Relaxed surfaces of Pt14Te25 (P3)

Miller indices refer to the conventional cell with roughly a = 14.5 Å, c = 5.2 Å. A slab's termination, or an adsorbate's site, needn't be the most stable one. Unless it was free, the lattice is the bulk crystal's, which may come from another functional.

A (0001) slab (28 Pt and 50 Te atoms), relaxed in RPBE with the first 26 atoms held:
78
Lattice="14.6992 0 0 -7.3496 12.7298 0 0 0 22.8078" pbc="T T F"
Te -1.112 4.526 9.947
Te 0 8.487 9.946
Te 3.986 9.504 9.947
Te -2.874 11.43 9.947
Te 12.531 0.625 10.01
Te 1.626 1.565 10.01
Te 5.634 2.606 9.985
Te 9.625 3.576 9.985
Te 2.831 5.547 9.968
Te 6.79 6.548 9.985
Te -3.961 7.505 9.968
Te 7.892 10.54 10.01
Te 1.13 12.408 9.968
Pt 0 0 12.798
Te 3.904 0.979 12.885
Te 7.914 1.958 12.913
Te 11.899 2.892 12.885
Te 1.127 3.864 12.881
Te 5.088 4.898 12.913
Te 9.047 5.874 12.913
Te -1.695 6.844 12.881
Te 2.27 7.84 12.881
Te 6.245 8.859 12.885
Te -4.567 9.822 12.881
Te -0.575 10.776 12.881
Te 3.44 11.774 12.881
Te 3.904 0.992 7.205
Te 7.917 1.959 7.237
Te 11.888 2.885 7.205
Te 1.137 3.861 7.198
Te 5.088 4.894 7.237
Te 9.044 5.877 7.237
Te -1.7 6.847 7.206
Te 2.27 7.835 7.206
Te 6.257 8.853 7.205
Te -4.574 9.815 7.198
Te -0.57 10.778 7.206
Te 3.437 11.784 7.198
Pt 0 0 7.336
Pt 6.192 0.325 8.604
Pt 10.191 1.297 8.628
Pt -0.558 2.254 8.6
Pt 3.377 3.256 8.628
Pt 7.35 4.243 8.629
Pt 11.321 5.2 8.604
Pt 0.565 6.182 8.593
Pt 4.535 7.205 8.604
Pt 8.481 8.177 8.628
Pt -2.279 9.149 8.593
Pt 1.713 10.129 8.593
Pt 5.676 11.119 8.6
Pt -5.118 12.086 8.6
Pt -0.552 2.228 14.242
Pt 0.563 6.183 14.242
Pt -2.277 9.15 14.242
Pt 1.713 10.126 14.242
Pt 5.696 11.138 14.242
Pt -5.144 12.094 14.242
Pt 6.192 0.322 14.256
Pt 10.184 1.299 14.268
Pt 3.383 3.261 14.268
Pt 7.35 4.243 14.28
Pt 11.324 5.201 14.256
Pt 4.533 7.206 14.256
Pt 8.482 8.17 14.268
Te 12.475 0.642 15.634
Te 1.668 1.605 15.634
Te -1.108 4.526 15.623
Te 2.829 5.562 15.645
Te -3.947 7.499 15.645
Te 0 8.487 15.625
Te 3.984 9.507 15.623
Te 7.906 10.483 15.634
Te -2.876 11.426 15.623
Te 1.118 12.399 15.645
Te 5.643 2.603 15.66
Te 9.623 3.585 15.66
Te 6.783 6.541 15.66

A (0001) slab (28 Pt and 50 Te atoms), relaxed in RPBE with the first 39 atoms held:
78
Lattice="14.6992 0 0 -7.3496 12.7298 0 0 0 22.8078" pbc="T T F"
Te 12.475 0.642 5.924
Te 1.668 1.605 5.924
Te 5.643 2.603 5.898
Te 9.623 3.585 5.898
Te -1.108 4.526 5.935
Te 2.829 5.562 5.913
Te 6.783 6.541 5.898
Te -3.947 7.499 5.913
Te 0 8.487 5.933
Te 3.984 9.507 5.935
Te 7.906 10.483 5.924
Te -2.876 11.426 5.935
Te 1.118 12.399 5.913
Pt 6.192 0.322 7.302
Pt 10.184 1.299 7.29
Pt -0.552 2.228 7.316
Pt 3.383 3.261 7.29
Pt 7.35 4.243 7.278
Pt 11.324 5.201 7.302
Pt 0.563 6.183 7.316
Pt 4.533 7.206 7.302
Pt 8.482 8.17 7.29
Pt -2.277 9.15 7.316
Pt 1.713 10.126 7.316
Pt 5.696 11.138 7.316
Pt -5.144 12.094 7.316
Te 7.914 1.958 8.645
Te 5.088 4.898 8.645
Te 9.047 5.874 8.645
Te 3.904 0.979 8.673
Te 11.899 2.892 8.673
Te 1.127 3.864 8.676
Te -1.695 6.844 8.677
Te 2.27 7.84 8.677
Te 6.245 8.859 8.673
Te -4.567 9.822 8.676
Te -0.575 10.776 8.677
Te 3.44 11.774 8.676
Pt 0 0 8.76
Te 11.874 0.697 14.512
Te 1.142 1.683 14.509
Te 7.361 10.483 14.509
Te 5.095 2.653 14.568
Te 9.056 3.635 14.568
Te -1.68 4.611 14.564
Te 2.269 5.612 14.581
Te 6.225 6.574 14.568
Te 10.201 7.542 14.581
Te -0.557 8.53 14.61
Te 3.398 9.517 14.562
Te -3.388 11.463 14.562
Te 0.558 12.44 14.581
Pt 9.621 1.343 15.929
Pt -1.117 2.299 15.873
Pt 2.827 3.31 15.929
Pt 6.792 4.288 15.948
Pt 7.928 8.21 15.928
Pt 5.119 11.161 15.872
Pt -5.674 12.131 15.87
Pt 5.637 0.365 15.955
Pt 10.767 5.248 15.955
Pt 0.002 6.23 15.968
Pt 3.972 7.25 15.954
Pt -2.829 9.197 15.967
Pt 1.156 10.166 15.967
Pt 14.143 0.042 17.115
Te 3.331 1.019 17.311
Te 7.356 1.997 17.327
Te 11.353 2.925 17.312
Te 0.559 3.895 17.317
Te 4.526 4.945 17.326
Te 8.494 5.921 17.326
Te -2.26 6.893 17.349
Te 1.713 7.876 17.349
Te 5.692 8.918 17.311
Te -5.129 9.882 17.314
Te -1.125 10.825 17.348
Te 2.899 11.814 17.316
